Relaxed surfaces of Bi12AlO20 (I23)

Miller indices refer to the conventional cell with roughly a = 10.2 Å. A slab's termination, or an adsorbate's site, needn't be the most stable one. Unless it was free, the lattice is the bulk crystal's, which may come from another functional.

A (110) slab (2 Al, 24 Bi and 40 O atoms), relaxed in r2SCAN:
66
Lattice="8.7501 0 0 -2.9167 8.2497 0 0 0 28.8878" pbc="T T F"
Bi 8.198 0.869 7.548
O 1.382 2.121 7.858
O 6.762 4.388 8.208
O -2.197 7.661 8.211
O 3.957 0.504 8.418
Bi 0.261 3.942 8.626
Bi 2.136 6.925 8.767
O 3.794 8.157 8.846
O -0.737 2.179 9.284
Bi 5.999 5.809 9.444
Bi 2.25 0.884 9.465
O 3.686 5.27 9.559
Bi 5.726 2.235 9.756
O -0.703 6.373 10.018
O 1.212 4.096 10.555
O 3.538 2.492 10.661
Al 2.993 4.174 10.792
O 1.814 7.28 10.837
O 6.175 4.094 10.894
O 6.399 1.418 11.625
Bi 0.01 6.264 11.956
Bi 3.675 7.504 11.996
Bi 0.041 2.081 12.192
O 3.398 4.841 12.383
O 2.34 0.025 12.478
O 6.492 6.176 12.725
Bi 5.865 4.223 13.024
Bi 3.675 1.411 13.249
O -0.752 3.653 13.287
O 8.104 0.589 13.622
O 1.763 2.492 13.618
O 2.319 7.647 13.589
Bi 2.055 4.555 14.262
Bi -2.224 7.581 14.626
O 3.52 0.61 15.299
O 3.687 3.712 15.266
O 4.678 6.618 15.27
O 6.612 4.633 15.601
Bi 3.022 8.06 15.638
Bi -0.891 2.813 15.863
O 0.742 4.055 16.163
O 2.161 6.339 16.41
O 0.515 0.693 16.505
Bi 4.865 4.857 16.696
Bi 2.933 1.841 16.892
Bi 0.069 6.222 16.932
O 5.038 2.381 17.263
O 7.635 3.062 17.994
O 3.342 0.012 18.051
Al 0.02 0.088 18.095
O 7.004 0.041 18.227
O 6.375 6.633 18.333
O 0.409 5.586 18.87
Bi 6.032 2.019 19.132
O 0.823 1.107 19.329
Bi 0.56 3.467 19.444
Bi 3 6.54 19.423
O 5.216 4.156 19.604
O 3.509 2.171 20.041
Bi 2.901 0.198 20.121
Bi 6.546 5.685 20.262
O 2.073 8.023 20.47
O -1.034 3.713 20.679
O 2.121 4.607 20.677
O 4.456 6.135 21.03
Bi 3.92 3.894 21.34

A (211) slab (3 Al, 36 Bi and 60 O atoms), relaxed in r2SCAN with the first 37 atoms held:
99
Lattice="8.7501 0 0 0 14.2889 0 0 0 27.4433" pbc="T T F"
O 0.575 6.3 11.355
Bi 5.839 1.172 11.737
O 6.408 12.401 11.964
Bi 0.119 13.282 12.008
Bi 3.035 5.821 12.096
Bi 0.005 8.151 12.088
O 2.154 8.803 12.09
O 7.988 0.845 12.3
O 6.429 7.144 12.339
O 4.717 4.409 12.444
O 4.717 9.88 12.444
Bi 2.033 2.179 12.685
O 1.8 0 13.056
Bi 3.677 13.117 13.266
Bi 6.593 10.647 13.354
O 2.321 11.556 13.391
O 2.154 4.641 13.553
O 6.617 2.753 13.668
Bi 3.035 9.475 13.84
O 3.7 1.888 13.878
O 0.433 7.144 14.023
O 4.048 7.144 14.023
Al 5.833 7.144 14.023
O 8.154 12.631 14.035
Bi 0.005 4.966 14.118
O 0.784 2.503 14.522
Bi 4.949 3.642 14.516
O 0.575 9.877 14.625
O 5.237 11.536 14.643
Bi 7.866 1.324 14.867
O 6.429 5.687 14.865
O 6.429 8.602 14.865
Bi 0.76 11.958 15.449
O 3.492 13.444 15.48
Bi 0.005 8.317 15.862
O 0.575 5.256 16.088
Bi 3.035 6.138 16.133
Bi 5.761 0.232 7.716
O 7.567 1.539 7.827
O 5.632 12.356 8.004
Bi 6.247 6.249 8.079
Bi 0.341 12.959 8.147
O 3.767 0.73 8.297
O 1.589 3.003 8.332
O 1.702 11.441 8.281
O 5.626 8.172 8.451
O 8.033 7.152 8.718
Bi 7.825 9.402 8.659
Bi 3.477 3.071 9.188
O 8.053 4.494 9.267
Bi 0.961 5.753 9.297
Bi 8.578 2.337 9.404
O 7.953 11.875 9.542
O 4.143 10.368 9.745
O 1.298 14.093 9.661
Al 3.055 0.062 9.765
O 6.183 14.245 9.848
O 5.357 5.631 9.868
O 0.777 9.091 9.86
Bi 5.731 12.05 10.016
Bi 2.109 10.819 10.279
O 6.671 9.766 10.446
O 6.263 2.771 10.512
O 2.376 4.367 10.562
Bi 4.933 8.53 10.625
O 3.768 12.943 10.563
O 3.352 1.543 10.734
Bi 6.575 4.806 11.36
Bi 2.897 1.049 16.177
O 5.131 1.631 16.215
Bi 5.849 12.99 16.187
O 0.708 0.068 16.285
O 7.584 11.52 16.507
O 7.65 2.745 16.599
O 2.134 7.981 16.63
Bi 5.036 9.353 16.829
Bi 6.618 6 17.159
O 4.659 7.171 17.239
O 5.146 4.488 17.477
Bi 0.583 3.755 17.683
O 5.142 11.785 17.74
O 7.113 0.081 17.884
O 6.748 9.085 17.916
Bi 6.147 2.022 17.966
O 0.686 9.779 18.003
Al 0.116 14.196 17.957
O 3.404 0.063 18.104
O 2.407 5.477 18.233
Bi 2.985 12.126 18.44
O 0.641 12.576 18.435
Bi 7.735 10.96 18.543
O 7.801 4.728 18.61
Bi 2.044 8.39 18.748
O 3.572 9.725 18.652
O 0.828 1.13 19.008
O 3.5 2.729 19.057
Bi 4.022 4.678 19.264
Bi 2.651 0.806 19.969
O 3.026 12.909 20.312

A (301) slab (4 Al, 48 Bi and 80 O atoms), relaxed in r2SCAN:
132
Lattice="10.1038 0 0 5.0519 15.9755 0 0 0 27.1545" pbc="T T F"
Bi 12.402 7.952 7.166
Bi 5.998 8.762 7.382
O 2.568 5.815 7.533
O 10.432 7.22 7.508
O 4.424 1.68 7.599
Bi 2.667 0.597 7.886
Bi 10.518 5.193 7.934
O 4.905 10.408 8.033
Bi 6.704 0.097 8.14
O 4.441 7.618 8.095
O 5.372 4.543 8.318
O 7.632 14.288 8.342
O 12.817 14.113 8.463
O 1.326 2.234 8.594
Bi 5.362 12.347 8.567
O 8.546 0.9 8.69
Al 4.965 2.898 8.739
O 7.21 8.534 9.017
O 12.117 8.987 8.961
O 10.192 12.339 9.246
Bi 3.817 5.656 9.269
O 6.248 1.948 9.516
Bi 10.105 10.243 9.462
O 9.021 5.523 9.552
O 7.108 11.664 9.559
Bi 15.001 15.557 9.635
O 11.639 4.913 9.813
O 10.657 15.158 9.865
O 3.036 0.647 10.022
O 3.758 3.387 9.992
Bi 7.11 6.195 10.01
Bi 8.343 13.461 10.064
Bi 12.057 13.414 10.249
Bi 8.282 2.678 10.393
O 4.311 12.239 10.421
Bi 1.809 2.603 10.548
Bi 3.224 9.483 10.739
Bi 6.844 9.797 10.939
O 10.328 1.132 10.995
O 11.522 10.511 11.034
O 13.458 15.097 10.967
Bi 4.889 0.62 11.296
O 8.849 10.24 11.291
O 6.252 14.091 11.34
O 7.135 4.424 11.362
Bi 10.511 5.72 11.542
O 7.77 7.46 11.617
O 2.531 7.687 11.64
O 10.295 3.619 11.699
Al 5.2 12.788 11.918
O 7.605 1.78 12.175
O 5.009 5.932 12.253
O 2.683 2.181 12.351
Bi 5.309 3.895 12.464
O 6.162 11.416 12.535
O 8.875 15.171 12.55
O 2.156 5.204 12.786
Bi 10.131 8.951 12.945
O 11.501 15.145 12.878
Bi 6.893 15.675 13.03
Bi 13.457 15.871 12.977
O 5.414 8.522 13.068
O 13.349 10.305 13.083
O 14.261 13.275 13.264
Bi 3.433 6.915 13.361
Bi 12.203 12.068 13.547
Bi 7.151 7.103 13.607
Bi 8.485 12.256 13.793
O 9.209 5.895 13.89
Bi 1.842 3.495 14.124
O 8.297 8.865 14.071
O 10.466 10.648 14.087
Bi 8.405 3.299 14.177
Bi 5.079 10.22 14.209
O 6.449 4.025 14.276
O 7.208 13.967 14.368
O 3.823 3.999 14.605
O 11.214 7.754 14.619
Bi 10.361 15.275 14.69
O 2.683 1.014 14.804
O 10.061 13.239 14.901
O 7.605 1.415 14.98
Al 10.252 6.382 15.236
O 7.583 11.483 15.514
O 12.822 11.71 15.538
O 5.243 15.552 15.455
Bi 5.459 13.451 15.612
O 11.304 5.079 15.814
O 12.187 14.747 15.793
Bi 4.889 2.575 15.858
O 3.797 8.931 15.864
O 6.47 8.659 16.12
O 10.328 2.063 16.16
O 8.406 4.073 16.188
Bi 11.896 9.374 16.216
Bi 8.276 9.687 16.415
Bi 1.809 0.592 16.606
O 9.363 6.932 16.733
Bi 8.282 0.517 16.762
Bi 7.005 5.756 16.905
O 3.036 2.548 17.133
Bi 3.291 5.709 17.09
Bi 12.162 12.975 17.144
O 8.81 15.784 17.162
O 5.605 4.013 17.29
O 6.587 14.257 17.342
Bi 9.949 3.614 17.519
O 6.248 1.248 17.639
O 12.16 7.506 17.595
O 14.073 13.648 17.603
Bi 5.053 8.928 17.693
O 5.14 6.832 17.908
Bi 8.869 13.515 17.886
O 12.262 10.637 18.138
O 7.065 10.183 18.193
Al 4.965 0.298 18.415
O 8.546 2.295 18.465
O 1.326 0.961 18.56
Bi 10.414 6.824 18.588
O 7.765 5.057 18.691
O 2.58 4.883 18.813
O 10.424 14.628 18.836
Bi 6.704 3.098 19.015
O 9.957 8.763 19.121
O 9.493 11.553 19.06
Bi 5.467 13.978 19.22
Bi 2.667 2.598 19.268
O 4.424 1.515 19.555
O 5.38 11.95 19.646
O 7.619 13.356 19.621
Bi 11.049 10.409 19.773
Bi 7.351 11.219 19.989

A (111) slab (4 Al, 48 Bi and 80 O atoms), relaxed in r2SCAN with the first 52 atoms held:
132
Lattice="14.2889 0 0 7.1445 12.3746 0 0 0 25.7793" pbc="T T F"
O 4.409 2.546 10.816
O 9.88 2.546 10.816
O 7.144 7.283 10.816
Bi 8.468 0.845 11.048
Bi 3.642 4.618 11.048
Bi 9.323 6.912 11.048
O 15.947 6.317 11.17
O 11.786 7.78 11.17
O 15.134 10.652 11.17
O 5.486 0.012 11.336
O 11.536 4.745 11.336
O 4.411 7.617 11.336
Bi 12.11 0.096 11.938
Bi 1.172 1.839 11.938
Al 7.144 4.125 11.932
Bi 8.151 10.44 11.938
Bi 12.965 6.323 12.051
Bi 16.62 8.067 12.051
Bi 13.282 10.36 12.051
O 0 0 12.365
O 2.733 0.602 12.507
O 12.401 2.066 12.507
O 7.144 2.441 12.527
O 5.687 4.967 12.527
O 8.602 4.967 12.527
O 6.3 9.707 12.507
O 9.648 0.5 12.716
Bi 4.814 1.426 12.692
Bi 10.647 3.456 12.692
O 2.753 3.77 12.716
Bi 5.972 7.493 12.692
O 9.033 8.105 12.716
O 14.289 8.25 13.063
O 11.554 6.671 13.732
O 17.024 6.671 13.732
O 14.289 11.408 13.732
Bi 15.613 4.969 13.965
Bi 10.786 8.743 13.965
Bi 16.468 11.036 13.965
O 15.134 2.403 14.086
O 8.803 10.442 14.086
O 18.93 11.905 14.086
O 12.631 4.137 14.253
O 18.68 8.87 14.253
O 11.556 11.742 14.253
Al 14.289 8.25 14.849
Bi 8.151 2.19 14.854
Bi 4.966 4.22 14.854
Bi 8.317 5.964 14.854
Bi 13.282 2.11 14.968
Bi 20.109 10.448 14.968
Bi 9.475 12.191 14.968
O 14.836 1.058 7.242
O 3.432 2.888 7.702
O 18.552 10.664 7.717
O 10.384 10.524 7.783
O 14.263 3.972 7.886
Bi 8.669 9.387 7.949
Bi 11.025 0.272 8.078
O 8.22 2.219 8.222
Bi 15.781 2.628 8.216
O 5.928 8.152 8.3
O 5.115 0.445 8.401
O 10.874 4.244 8.422
O 8.314 5.767 8.48
Al 0.12 0.149 8.723
Bi 5.282 2.422 8.745
O 7.525 10.816 8.984
Bi 8.961 3.816 9.082
Bi 15.306 6.131 9.102
Bi 6.316 6.268 9.14
Bi 12.121 8.252 9.113
Bi 15.477 10.104 9.124
O 12.765 0.551 9.261
O 14.327 8.21 9.364
Bi 19.144 9.567 9.438
Bi 12.596 3.742 9.527
Bi 10.965 11.643 9.508
O 17.06 8.833 9.582
O 1.343 1.083 9.674
O 13.313 5.753 9.682
O 9.605 8.65 9.683
O 12.532 10.2 9.711
O 17.024 12.028 9.708
O 16.099 4.015 9.828
O 7.173 4.08 10.19
O 7.144 4.125 15.023
O 14.319 6.593 15.541
O 12.837 9.051 15.536
O 15.71 9.105 15.537
O 6.301 1.508 15.588
O 9.832 4.699 15.586
Bi 12.045 5.576 15.627
O 5.305 6.167 15.583
Bi 17.722 7.641 15.621
Bi 13.103 11.525 15.613
O 16.764 4.719 15.671
O 9.987 7.875 15.669
O 16.121 12.155 15.675
O 21.427 12.367 15.755
O 14.28 3.102 16.635
O 9.826 10.816 16.629
O 18.751 10.828 16.631
O 8.48 2.509 17.088
O 5.072 3.774 17.078
O 7.876 6.091 17.084
Bi 10.803 0.435 17.182
Bi 2.111 2.802 17.171
Bi 8.512 9.133 17.186
O 4.395 0.693 17.283
O 11.492 3.478 17.283
O 5.54 8.217 17.284
Al 21.43 12.372 17.546
Bi 5.996 2.015 17.66
Bi 9.539 4.189 17.662
Bi 5.89 6.17 17.658
Bi 15.133 6.24 17.659
Bi 12.123 8.528 17.659
Bi 15.612 9.992 17.656
O 1.483 0.825 18.039
O 7.118 10.672 18.048
O 12.828 0.87 18.05
O 13.269 5.482 18.067
O 17.2 8.755 18.059
O 12.396 10.521 18.066
O 14.289 8.253 18.178
Bi 13.316 3.321 18.528
Bi 19.049 9.875 18.524
Bi 10.498 11.561 18.521
O 15.629 4.028 18.659
O 9.961 9.193 18.665
O 17.273 11.523 18.662

A (100) slab (6 Al, 72 Bi and 120 O atoms), relaxed in r2SCAN with the first 82 atoms held:
198
Lattice="10.1038 0 0 0 20.2076 0 0 0 29.2971" pbc="T T F"
O 1.031 1.031 11.963
O 9.073 9.073 11.963
O 1.031 11.135 11.963
O 9.073 19.177 11.963
O 5.214 2.544 12.282
O 4.889 7.56 12.282
O 5.214 12.648 12.282
O 4.889 17.663 12.282
Bi 9.996 3.189 12.697
Bi 0.107 6.915 12.697
Bi 9.996 13.292 12.697
Bi 0.107 17.019 12.697
Bi 3.287 4.945 12.796
Bi 6.817 5.159 12.796
Bi 3.287 15.048 12.796
Bi 6.817 15.263 12.796
O 8.17 1.934 12.867
O 1.934 8.17 12.867
O 8.17 12.038 12.867
O 1.934 18.273 12.867
O 3.702 0.163 13.44
O 6.401 9.941 13.44
O 3.702 10.266 13.44
O 6.401 20.045 13.44
O 8.754 4.889 13.477
O 1.349 5.214 13.477
O 8.754 14.993 13.477
O 1.349 15.318 13.477
Bi 8.339 0.107 14.121
O 3.118 3.118 14.05
O 6.986 6.986 14.05
Bi 1.765 9.996 14.121
Bi 8.339 10.211 14.121
O 3.118 13.222 14.05
O 6.986 17.09 14.05
Bi 1.765 20.1 14.121
Bi 4.945 1.863 14.219
Bi 5.159 8.241 14.219
Bi 4.945 11.967 14.219
Bi 5.159 18.344 14.219
O 0.163 2.508 14.635
O 9.941 7.596 14.635
O 0.163 12.611 14.635
O 9.941 17.7 14.635
O 6.083 4.021 14.953
O 4.021 6.083 14.953
O 6.083 14.125 14.953
O 4.021 16.187 14.953
O 7.56 1.349 15.822
O 2.544 8.754 15.822
O 7.56 11.453 15.822
O 2.544 18.858 15.822
Bi 1.863 3.287 15.877
Bi 8.241 6.817 15.877
Bi 1.863 13.391 15.877
Bi 8.241 16.921 15.877
Al 5.052 5.052 15.984
Al 5.052 15.156 15.984
O 2.544 1.349 16.147
Bi 8.241 3.287 16.092
Bi 1.863 6.817 16.092
O 7.56 8.754 16.147
O 2.544 11.453 16.147
Bi 8.241 13.391 16.092
Bi 1.863 16.921 16.092
O 7.56 18.858 16.147
O 4.021 4.021 17.015
O 6.083 6.083 17.015
O 4.021 14.125 17.015
O 6.083 16.187 17.015
O 9.941 2.508 17.334
O 0.163 7.596 17.334
O 9.941 12.611 17.334
O 0.163 17.7 17.334
Bi 5.159 1.863 17.749
Bi 4.945 8.241 17.749
Bi 5.159 11.967 17.749
Bi 4.945 18.344 17.749
Bi 1.765 0.107 17.848
Bi 8.339 9.996 17.848
Bi 1.765 10.211 17.848
Bi 8.339 20.1 17.848
O 6.668 0.048 6.632
Bi 8.273 9.056 7.044
O 9.851 1.442 7.147
O 0.053 7.915 7.181
O 9.526 10.738 7.332
Bi 5.293 1.719 7.562
Bi 5.4 11.661 7.613
O 9.719 18.787 7.559
Bi 4.704 8.172 7.69
Bi 5.311 18.36 7.787
Bi 8.324 0.21 7.861
Bi 1.568 9.763 7.891
Bi 1.688 19.592 7.924
O 7.198 12.911 8.043
O 6.529 9.984 8.143
O 7.965 15.788 8.069
O 2.837 17.734 8.122
O 2.845 7.335 8.235
O 1.302 4.835 8.34
O 8.701 5.168 8.284
O 3.86 9.987 8.271
O 7.203 1.956 8.436
O 4.415 20.167 8.379
Bi 9.52 12.523 8.512
O 0.652 15.518 8.632
Bi 0.149 2.789 8.787
O 1.614 11.824 8.82
O 1.993 1.751 8.88
Bi 0.006 6.693 8.887
O 8.161 8.021 8.889
O 7.285 18.859 8.865
Bi 2.659 15.688 8.986
Bi 3.141 5.27 9.15
Bi 6.515 14.671 9.09
Bi 9.294 17.005 9.062
Bi 6.947 5.022 9.297
O 4.86 12.521 9.412
O 4.892 2.581 9.508
O 5.305 7.443 9.529
O 5.123 17.596 9.724
O 9.173 0.853 9.798
O 0.982 9.183 9.836
O 1.159 19.218 9.94
O 9.023 11.295 10.113
Bi 6.989 8.381 10.647
Bi 2.957 11.942 10.58
Bi 3.202 1.814 10.698
O 7.52 13.799 10.747
O 7.633 3.71 10.811
O 2.512 6.377 10.865
O 7.554 6.352 10.938
O 2.516 13.92 10.922
O 2.435 16.576 10.866
Bi 6.832 1.783 11.017
O 2.553 3.771 10.961
Al 10.082 10.144 10.966
O 7.569 16.527 11.032
Al 0.047 20.164 10.983
Bi 3.235 8.334 11.115
Bi 6.849 11.815 11.143
Bi 6.726 18.425 11.053
Bi 3.202 18.502 11.058
O 6.879 3.133 17.784
O 3.222 6.972 17.785
O 6.881 13.237 17.785
O 3.223 17.075 17.785
O 1.326 4.972 18.414
O 8.778 5.133 18.413
O 1.325 15.076 18.415
O 8.778 15.236 18.412
O 6.51 0.394 18.769
O 3.594 9.71 18.769
O 6.509 10.498 18.769
O 3.595 19.813 18.769
O 2.01 1.916 19.048
O 8.095 8.188 19.047
O 2.009 12.02 19.047
O 8.095 18.291 19.047
Bi 0.083 3.289 19.293
Bi 6.874 4.948 19.267
Bi 3.231 5.157 19.267
Bi 10.022 6.814 19.293
Bi 0.082 13.392 19.294
Bi 6.873 15.051 19.267
Bi 3.23 15.26 19.267
Bi 10.021 16.917 19.294
O 5.057 2.441 19.76
O 5.047 7.662 19.76
O 5.057 12.546 19.761
O 5.048 17.766 19.76
O 8.941 0.909 19.93
O 1.164 9.194 19.931
O 8.94 11.014 19.93
O 1.164 19.297 19.931
O 7.78 3.405 20.449
O 2.325 6.698 20.451
O 7.779 13.509 20.451
O 2.326 16.802 20.452
Bi 6.922 1.577 20.677
Bi 3.183 8.527 20.677
Bi 6.921 11.681 20.677
Bi 3.183 18.631 20.677
O 2.225 3.923 20.865
O 7.877 6.181 20.866
O 2.231 14.027 20.867
O 7.88 16.285 20.864
Al 0 -0.001 20.967
Al 0 10.104 20.967
Bi 2.772 1.97 21.058
Bi 7.332 8.134 21.058
Bi 2.773 12.073 21.057
Bi 7.333 18.237 21.058
O 0.953 1.223 21.761
O 9.152 8.88 21.761
O 0.952 11.329 21.759
O 9.152 18.984 21.761
